Relaxed structures from a DFT study of Rh(CO)2 adsorbed on Al/Rh-terminated RhAl(110)

They can include metastable forms and reference structures, such as a clean host or a free molecule. Learned potentials proposed many of the starting structures, and made any amorphous part.

A slab (Al32C2O2Rh33), relaxed in rev-vdW-DF2 with the first 32 atoms held:
69
Lattice="10.3569 0 0 -3.4523 9.7646 0 0 0 22.5" pbc="T T F"
Rh 0.863 1.221 6
Al 3.452 1.221 6
Rh 6.042 1.221 6
Al 8.631 1.221 6
Al 0 3.662 6
Rh 2.589 3.662 6
Al 5.178 3.662 6
Rh 7.768 3.662 6
Rh -0.863 6.103 6
Al 1.726 6.103 6
Rh 4.315 6.103 6
Al 6.905 6.103 6
Al -1.726 8.544 6
Rh 0.863 8.544 6
Al 3.452 8.544 6
Rh 6.042 8.544 6
Al 0 0 8.114
Rh 2.589 0 8.114
Al 5.178 0 8.114
Rh 7.768 0 8.114
Rh -0.863 2.441 8.114
Al 1.726 2.441 8.114
Rh 4.315 2.441 8.114
Al 6.905 2.441 8.114
Al -1.726 4.882 8.114
Rh 0.863 4.882 8.114
Al 3.452 4.882 8.114
Rh 6.042 4.882 8.114
Rh -2.589 7.324 8.114
Al 0 7.324 8.114
Rh 2.589 7.324 8.114
Al 5.179 7.324 8.114
Al 3.44 1.214 10.238
Rh 6.039 1.217 10.182
Rh 0.821 1.25 10.221
Rh 2.589 3.662 10.185
Rh 7.768 3.662 10.208
Rh -0.861 6.106 10.182
Al 1.738 6.109 10.238
Rh 4.357 6.073 10.221
Rh 0.863 8.544 10.173
Al 3.45 8.53 10.238
Rh 6.041 8.544 10.185
Al -1.724 8.558 10.238
Al 8.622 1.212 10.258
Al 0.004 3.673 10.258
Al 5.174 3.651 10.258
Al 6.913 6.111 10.258
Rh 2.588 0 12.241
Rh 4.282 2.42 12.242
Rh 0.896 4.903 12.242
Rh 2.59 7.323 12.241
Rh -2.581 7.362 12.242
Rh 4.307 9.726 12.242
Al 6.844 2.356 12.331
Al -1.667 4.966 12.332
Rh -0.814 2.406 12.406
Rh 5.992 4.917 12.406
Al 1.744 2.43 12.45
Al 3.434 4.893 12.45
Al 5.162 7.336 12.45
Al 0.025 7.359 12.453
Al 1.701 9.729 12.453
Al -3.436 9.751 12.45
Rh 7.767 3.661 14.101
C 9.402 2.5 14.44
C 6.127 4.816 14.439
O -0.461 2.146 15.445
O 5.63 5.164 15.445

A slab (Al32C2O2Rh33), relaxed in rev-vdW-DF2 with the first 32 atoms held:
69
Lattice="10.3569 0 0 -3.4523 9.7646 0 0 0 22.5" pbc="T T F"
Rh 0.863 1.221 6
Al 3.452 1.221 6
Rh 6.042 1.221 6
Al 8.631 1.221 6
Al 0 3.662 6
Rh 2.589 3.662 6
Al 5.178 3.662 6
Rh 7.768 3.662 6
Rh -0.863 6.103 6
Al 1.726 6.103 6
Rh 4.315 6.103 6
Al 6.905 6.103 6
Al -1.726 8.544 6
Rh 0.863 8.544 6
Al 3.452 8.544 6
Rh 6.042 8.544 6
Al 0 0 8.114
Rh 2.589 0 8.114
Al 5.178 0 8.114
Rh 7.768 0 8.114
Rh -0.863 2.441 8.114
Al 1.726 2.441 8.114
Rh 4.315 2.441 8.114
Al 6.905 2.441 8.114
Al -1.726 4.882 8.114
Rh 0.863 4.882 8.114
Al 3.452 4.882 8.114
Rh 6.042 4.882 8.114
Rh -2.589 7.324 8.114
Al 0 7.324 8.114
Rh 2.589 7.324 8.114
Al 5.179 7.324 8.114
Rh 0.863 1.221 10.185
Rh 6.042 1.221 10.208
Rh 2.631 3.632 10.221
Al 0.012 3.668 10.238
Rh 7.77 3.665 10.182
Rh -0.863 6.103 10.173
Al 1.724 6.089 10.238
Rh 4.315 6.103 10.185
Al 6.907 6.117 10.238
Al -1.739 8.537 10.238
Rh 0.861 8.541 10.182
Rh 5.999 8.574 10.221
Al 3.447 1.21 10.258
Al 8.635 1.232 10.258
Al 5.187 3.67 10.258
Al 3.443 8.536 10.258
Rh -0.83 2.462 12.242
Rh 0.864 4.882 12.241
Rh 6.05 4.921 12.242
Rh -2.59 7.324 12.241
Rh 2.58 7.285 12.242
Rh -0.897 9.743 12.242
Al 6.964 2.526 12.332
Al 1.666 9.68 12.331
Rh 4.266 2.476 12.406
Rh 4.364 9.729 12.406
Al 1.708 2.452 12.45
Al -1.701 4.918 12.453
Al 3.436 4.895 12.45
Al -0.025 7.287 12.453
Al 5.195 7.31 12.45
Al -3.435 9.753 12.45
Rh 6.041 1.22 14.1
C 7.675 0.057 14.44
C 4.401 2.374 14.439
O 3.902 2.72 15.444
O 4.713 9.466 15.445

A slab (Al32C2O2Rh33), relaxed in rev-vdW-DF2 with the first 32 atoms held:
69
Lattice="10.3569 0 0 -3.4523 9.7646 0 0 0 22.5" pbc="T T F"
Rh 0.863 1.221 6
Al 3.452 1.221 6
Rh 6.042 1.221 6
Al 8.631 1.221 6
Al 0 3.662 6
Rh 2.589 3.662 6
Al 5.178 3.662 6
Rh 7.768 3.662 6
Rh -0.863 6.103 6
Al 1.726 6.103 6
Rh 4.315 6.103 6
Al 6.905 6.103 6
Al -1.726 8.544 6
Rh 0.863 8.544 6
Al 3.452 8.544 6
Rh 6.042 8.544 6
Al 0 0 8.114
Rh 2.589 0 8.114
Al 5.178 0 8.114
Rh 7.768 0 8.114
Rh -0.863 2.441 8.114
Al 1.726 2.441 8.114
Rh 4.315 2.441 8.114
Al 6.905 2.441 8.114
Al -1.726 4.882 8.114
Rh 0.863 4.882 8.114
Al 3.452 4.882 8.114
Rh 6.042 4.882 8.114
Rh -2.589 7.324 8.114
Al 0 7.324 8.114
Rh 2.589 7.324 8.114
Al 5.179 7.324 8.114
Rh 0.866 1.225 10.182
Al 3.459 1.224 10.237
Rh 6.054 1.211 10.193
Al 0.001 3.669 10.237
Rh 2.589 3.662 10.178
Al 5.177 3.654 10.237
Rh 7.768 3.662 10.183
Rh -0.876 6.112 10.193
Al 1.72 6.099 10.237
Rh 4.312 6.098 10.182
Rh 0.863 8.544 10.183
Rh 6.041 8.544 10.202
Al 8.626 1.217 10.268
Al 6.909 6.107 10.268
Al -1.728 8.538 10.268
Al 3.454 8.55 10.268
Rh 2.628 0.02 12.247
Rh 4.32 2.438 12.245
Rh -0.857 2.485 12.247
Rh 6.036 4.838 12.247
Rh 0.858 4.886 12.245
Rh 2.55 7.303 12.247
Rh 7.751 0.012 12.314
Rh -2.573 7.312 12.313
Al 5.188 0.005 12.427
Al 0.08 0.113 12.366
Al 6.903 2.43 12.427
Al 1.75 2.475 12.443
Al 3.428 4.848 12.442
Al -1.724 4.893 12.427
Al 5.098 7.21 12.365
Al -0.01 7.318 12.427
Rh 6.041 8.542 14.123
C 7.353 7.605 15.139
C 4.723 9.466 15.142
O 7.42 0.228 15.839
O -2.256 7.068 15.835

A slab (Al32C2O2Rh33), relaxed in rev-vdW-DF2 with the first 32 atoms held:
69
Lattice="10.3569 0 0 -3.4523 9.7646 0 0 0 22.5" pbc="T T F"
Rh 0.863 1.221 6
Al 3.452 1.221 6
Rh 6.042 1.221 6
Al 8.631 1.221 6
Al 0 3.662 6
Rh 2.589 3.662 6
Al 5.178 3.662 6
Rh 7.768 3.662 6
Rh -0.863 6.103 6
Al 1.726 6.103 6
Rh 4.315 6.103 6
Al 6.905 6.103 6
Al -1.726 8.544 6
Rh 0.863 8.544 6
Al 3.452 8.544 6
Rh 6.042 8.544 6
Al 0 0 8.114
Rh 2.589 0 8.114
Al 5.178 0 8.114
Rh 7.768 0 8.114
Rh -0.863 2.441 8.114
Al 1.726 2.441 8.114
Rh 4.315 2.441 8.114
Al 6.905 2.441 8.114
Al -1.726 4.882 8.114
Rh 0.863 4.882 8.114
Al 3.452 4.882 8.114
Rh 6.042 4.882 8.114
Rh -2.589 7.324 8.114
Al 0 7.324 8.114
Rh 2.589 7.324 8.114
Al 5.179 7.324 8.114
Rh 0.863 1.22 10.209
Rh 6.042 1.221 10.185
Rh 7.81 3.632 10.221
Rh 2.591 3.665 10.182
Al 5.191 3.668 10.238
Rh -0.863 6.103 10.185
Al 1.728 6.117 10.238
Rh 4.315 6.103 10.173
Al 6.903 6.089 10.238
Al 3.44 8.537 10.238
Rh 6.039 8.541 10.182
Rh 0.821 8.574 10.221
Al 3.457 1.232 10.258
Al 8.626 1.21 10.258
Al 0.009 3.67 10.258
Al -1.735 8.536 10.258
Rh 4.349 2.462 12.242
Rh 0.872 4.921 12.242
Rh 6.042 4.882 12.241
Rh 2.588 7.324 12.241
Rh 7.759 7.285 12.242
Rh 4.282 9.744 12.242
Al 1.786 2.526 12.332
Al 6.845 9.68 12.331
Rh 9.444 2.477 12.406
Al 8.614 4.896 12.45
Rh -0.813 9.73 12.407
Al 6.887 2.452 12.45
Al 3.478 4.918 12.453
Al 0.016 7.311 12.451
Al 5.153 7.288 12.453
Al 1.744 9.754 12.45
Rh 0.861 1.22 14.1
C 2.504 0.069 14.44
C -0.772 2.385 14.44
O 9.093 2.743 15.444
O -0.448 9.492 15.445

A slab (Al32C2O2Rh33), relaxed in rev-vdW-DF2 with the first 32 atoms held:
69
Lattice="10.3569 0 0 -3.4523 9.7646 0 0 0 22.5" pbc="T T F"
Rh 0.863 1.221 6
Al 3.452 1.221 6
Rh 6.042 1.221 6
Al 8.631 1.221 6
Al 0 3.662 6
Rh 2.589 3.662 6
Al 5.178 3.662 6
Rh 7.768 3.662 6
Rh -0.863 6.103 6
Al 1.726 6.103 6
Rh 4.315 6.103 6
Al 6.905 6.103 6
Al -1.726 8.544 6
Rh 0.863 8.544 6
Al 3.452 8.544 6
Rh 6.042 8.544 6
Al 0 0 8.114
Rh 2.589 0 8.114
Al 5.178 0 8.114
Rh 7.768 0 8.114
Rh -0.863 2.441 8.114
Al 1.726 2.441 8.114
Rh 4.315 2.441 8.114
Al 6.905 2.441 8.114
Al -1.726 4.882 8.114
Rh 0.863 4.882 8.114
Al 3.452 4.882 8.114
Rh 6.042 4.882 8.114
Rh -2.589 7.324 8.114
Al 0 7.324 8.114
Rh 2.589 7.324 8.114
Al 5.179 7.324 8.114
Rh 0.89 1.196 10.219
Al 3.447 1.243 10.242
Rh 6.065 1.214 10.195
Al 8.643 1.23 10.245
Al -0.003 3.654 10.242
Rh 2.581 3.67 10.182
Al 5.182 3.671 10.231
Rh 7.772 3.656 10.181
Rh -0.853 6.105 10.195
Al 1.719 6.104 10.245
Rh 4.295 6.112 10.199
Al 6.906 6.09 10.239
Al 3.446 8.535 10.247
Rh 0.848 8.553 10.21
Rh 6.024 8.557 10.198
Al -1.732 8.533 10.255
Rh 4.307 2.506 12.23
Rh 0.877 4.873 12.249
Rh 6.053 4.851 12.248
Rh 7.76 7.295 12.235
Al 5.113 0.139 12.286
Rh 9.481 2.428 12.251
Rh 2.493 0.023 12.39
Al 1.712 2.467 12.427
Al 8.62 4.858 12.449
Al 5.255 7.233 12.416
Al 0.001 7.256 12.444
Rh 2.665 7.364 12.363
Rh 4.275 9.665 12.361
Al 6.844 9.756 12.442
Al 6.92 2.432 12.476
Al 3.464 4.908 12.481
C 3.346 8.721 13.848
Rh 0.811 8.757 14.189
C -0.986 9.498 14.414
O 2.995 8.684 15.003
O -1.681 9.608 15.359

A slab (Al32C2O2Rh33), relaxed in rev-vdW-DF2 with the first 32 atoms held:
69
Lattice="10.3569 0 0 -3.4523 9.7646 0 0 0 22.5" pbc="T T F"
Rh 0.863 1.221 6
Al 3.452 1.221 6
Rh 6.042 1.221 6
Al 8.631 1.221 6
Al 0 3.662 6
Rh 2.589 3.662 6
Al 5.178 3.662 6
Rh 7.768 3.662 6
Rh -0.863 6.103 6
Al 1.726 6.103 6
Rh 4.315 6.103 6
Al 6.905 6.103 6
Al -1.726 8.544 6
Rh 0.863 8.544 6
Al 3.452 8.544 6
Rh 6.042 8.544 6
Al 0 0 8.114
Rh 2.589 0 8.114
Al 5.178 0 8.114
Rh 7.768 0 8.114
Rh -0.863 2.441 8.114
Al 1.726 2.441 8.114
Rh 4.315 2.441 8.114
Al 6.905 2.441 8.114
Al -1.726 4.882 8.114
Rh 0.863 4.882 8.114
Al 3.452 4.882 8.114
Rh 6.042 4.882 8.114
Rh -2.589 7.324 8.114
Al 0 7.324 8.114
Rh 2.589 7.324 8.114
Al 5.179 7.324 8.114
Rh 0.863 1.22 10.208
Rh 6.041 1.221 10.185
Rh 7.81 3.632 10.221
Rh 2.591 3.665 10.182
Al 5.191 3.668 10.238
Rh -0.863 6.103 10.185
Al 1.728 6.116 10.238
Rh 4.315 6.103 10.173
Al 6.902 6.089 10.238
Al 3.44 8.537 10.238
Rh 6.039 8.541 10.182
Rh 0.821 8.574 10.221
Al 3.457 1.231 10.258
Al 8.626 1.21 10.258
Al 0.009 3.67 10.258
Al -1.735 8.536 10.258
Rh 4.349 2.462 12.242
Rh 0.872 4.92 12.242
Rh 6.042 4.881 12.242
Rh 2.588 7.324 12.241
Rh 7.759 7.285 12.242
Rh 4.281 9.743 12.242
Al 1.786 2.525 12.334
Al 6.844 9.68 12.33
Rh 9.445 2.476 12.407
Al 0.016 7.31 12.45
Rh -0.814 9.729 12.406
Al 6.887 2.452 12.45
Al 3.477 4.918 12.453
Al 8.614 4.895 12.45
Al 5.153 7.287 12.453
Al 1.744 9.754 12.45
Rh 0.861 1.216 14.101
C 2.499 0.06 14.44
C -0.775 2.376 14.44
O 9.088 2.727 15.446
O -0.457 9.476 15.445

A slab (Al32C2O2Rh33), relaxed in rev-vdW-DF2 with the first 32 atoms held:
69
Lattice="10.3569 0 0 -3.4523 9.7646 0 0 0 22.5" pbc="T T F"
Rh 0.863 1.221 6
Al 3.452 1.221 6
Rh 6.042 1.221 6
Al 8.631 1.221 6
Al 0 3.662 6
Rh 2.589 3.662 6
Al 5.178 3.662 6
Rh 7.768 3.662 6
Rh -0.863 6.103 6
Al 1.726 6.103 6
Rh 4.315 6.103 6
Al 6.905 6.103 6
Al -1.726 8.544 6
Rh 0.863 8.544 6
Al 3.452 8.544 6
Rh 6.042 8.544 6
Al 0 0 8.114
Rh 2.589 0 8.114
Al 5.178 0 8.114
Rh 7.768 0 8.114
Rh -0.863 2.441 8.114
Al 1.726 2.441 8.114
Rh 4.315 2.441 8.114
Al 6.905 2.441 8.114
Al -1.726 4.882 8.114
Rh 0.863 4.882 8.114
Al 3.452 4.882 8.114
Rh 6.042 4.882 8.114
Rh -2.589 7.324 8.114
Al 0 7.324 8.114
Rh 2.589 7.324 8.114
Al 5.179 7.324 8.114
Rh 0.863 1.221 10.208
Rh 6.042 1.22 10.185
Rh 7.81 3.632 10.221
Rh 2.592 3.665 10.182
Al 5.191 3.668 10.238
Rh -0.863 6.103 10.185
Al 1.728 6.117 10.238
Rh 4.315 6.103 10.173
Al 6.903 6.089 10.238
Al 3.44 8.537 10.238
Rh 6.039 8.541 10.182
Rh 0.821 8.574 10.221
Al 3.457 1.232 10.258
Al 8.626 1.21 10.258
Al 0.009 3.67 10.258
Al -1.735 8.536 10.258
Rh 4.349 2.462 12.242
Rh 0.872 4.921 12.242
Rh 6.042 4.881 12.241
Rh 2.589 7.324 12.241
Rh 7.759 7.285 12.242
Rh 4.282 9.744 12.242
Al 1.787 2.525 12.332
Al 6.844 9.681 12.332
Rh 9.445 2.477 12.406
Al 8.614 4.896 12.45
Al 0.017 7.31 12.45
Rh -0.815 9.728 12.406
Al 6.887 2.452 12.451
Al 3.478 4.918 12.453
Al 5.153 7.287 12.453
Al 1.743 9.754 12.451
Rh 0.863 1.22 14.101
C 2.49 0.046 14.439
C -0.767 2.39 14.44
O 9.101 2.749 15.445
O -0.478 9.446 15.445
